Relaxed structures: Fm-3m Th(100) on Fm-3m Cu(100)

5 cells of Th(100) on 10 of Cu(100), with [031] along [01-2]; the film is strained by +0.5% and +0.5% in the plane and −0.4% along its normal. The learned potential PET-MAD placed the film on the substrate, for up to three pairs of terminations. DFT then relaxed up to 6 Å on each side of the interface, with the rest of the substrate held and the rest of the film rigid, and the same atoms of each slab alone.

The interface (Cu70Th25), relaxed in r2SCAN+rVV10:
95
Lattice="2.5239 7.5718 0 -7.5718 2.5239 0 0 0 35.84" pbc="T T F"
Cu -5.048 2.523 6.741
Cu -2.524 2.523 6.741
Cu 0 2.523 6.741
Cu -5.048 5.047 6.741
Cu -2.524 5.047 6.741
Cu 0 5.047 6.741
Cu -5.048 7.571 6.741
Cu -2.524 7.57 6.741
Cu 0 7.57 6.741
Cu 2.524 7.571 6.741
Cu -1.263 1.261 8.459
Cu -6.311 3.785 8.459
Cu -3.787 3.785 8.459
Cu -1.263 3.784 8.459
Cu 1.261 3.784 8.459
Cu -3.787 6.308 8.459
Cu -1.263 6.308 8.459
Cu 1.261 6.308 8.459
Cu -3.787 8.832 8.459
Cu -1.263 8.832 8.459
Cu 0.001 0.001 10.237
Cu -5.047 2.525 10.237
Cu -2.523 2.525 10.237
Cu 0.001 2.525 10.237
Cu -5.047 5.049 10.237
Cu -2.523 5.049 10.237
Cu 0.001 5.049 10.237
Cu -5.047 7.573 10.237
Cu -2.523 7.573 10.237
Cu 0.001 7.573 10.237
Cu -3.786 1.262 11.991
Cu -1.262 1.262 11.991
Cu -6.31 3.786 11.991
Cu -3.786 3.786 11.991
Cu -1.262 3.786 11.991
Cu 1.262 3.786 11.991
Cu -3.786 6.31 11.991
Cu -1.262 6.31 11.991
Cu 1.262 6.31 11.991
Cu -3.786 8.834 11.991
Cu -0.001 0.001 13.808
Cu -2.49 2.535 13.796
Cu 0.03 2.535 13.828
Cu -5.06 2.557 13.796
Cu -2.523 5.047 13.808
Cu 0.01 5.017 13.828
Cu -5.058 5.079 13.826
Cu 0.013 7.538 13.796
Cu -5.079 7.562 13.827
Cu -2.557 7.559 13.796
Cu -1.26 8.832 15.465
Cu -1.221 1.243 15.587
Cu -3.766 3.827 15.582
Cu -1.28 6.267 15.586
Cu -3.829 8.853 15.58
Cu -6.294 3.843 15.664
Cu -1.207 3.768 15.669
Cu -3.841 6.326 15.664
Cu 1.244 6.256 15.669
Cu 1.262 3.788 15.811
Cu -4.977 2.509 17.261
Cu -2.541 2.451 17.273
Cu -2.511 7.644 17.263
Cu -0.074 7.586 17.275
Cu -7.568 2.525 17.392
Cu -2.526 5.046 17.392
Cu -0.035 2.451 17.627
Cu -4.974 5.01 17.619
Cu -0.074 5.085 17.631
Cu -5.008 7.647 17.623
Th -5.865 2.813 19.873
Th -2.212 3.365 19.878
Th -2.782 6.736 19.873
Th 0.86 7.289 19.878
Th -6.29 6.312 19.992
Th -3.765 1.266 22.396
Th -0.25 1.773 22.417
Th -4.273 4.778 22.417
Th -0.729 5.325 22.418
Th -4.75 8.325 22.417
Th -5.783 2.778 24.916
Th -2.249 3.282 24.916
Th -6.288 6.311 24.916
Th -2.754 6.816 24.916
Th 0.779 7.321 24.916
Th -3.762 1.267 27.241
Th -0.229 1.772 27.241
Th -4.267 4.801 27.241
Th -0.733 5.306 27.241
Th -4.772 8.334 27.241
Th -5.777 2.786 29.535
Th -2.244 3.291 29.535
Th -6.282 6.32 29.535
Th -2.748 6.825 29.535
Th 0.785 7.329 29.535

The strained slab of Fm-3m Th(100) alone (Th25), relaxed in r2SCAN+rVV10:
25
Lattice="2.5239 7.5718 0 -7.5718 2.5239 0 0 0 22.4" pbc="T T F"
Th -5.797 2.773 6.232
Th -2.264 3.276 6.231
Th -6.301 6.305 6.231
Th -2.769 6.811 6.231
Th 0.764 7.316 6.23
Th -3.775 1.259 8.624
Th -0.243 1.762 8.622
Th -4.281 4.791 8.623
Th -0.748 5.297 8.621
Th -4.785 8.325 8.622
Th -5.796 2.772 11.212
Th -2.262 3.276 11.212
Th -6.301 6.305 11.212
Th -2.767 6.81 11.212
Th 0.767 7.315 11.212
Th -3.775 1.261 13.537
Th -0.241 1.766 13.537
Th -4.28 4.795 13.537
Th -0.746 5.299 13.537
Th -4.785 8.328 13.537
Th -5.79 2.78 15.831
Th -2.256 3.285 15.831
Th -6.295 6.314 15.831
Th -2.761 6.818 15.831
Th 0.772 7.323 15.831
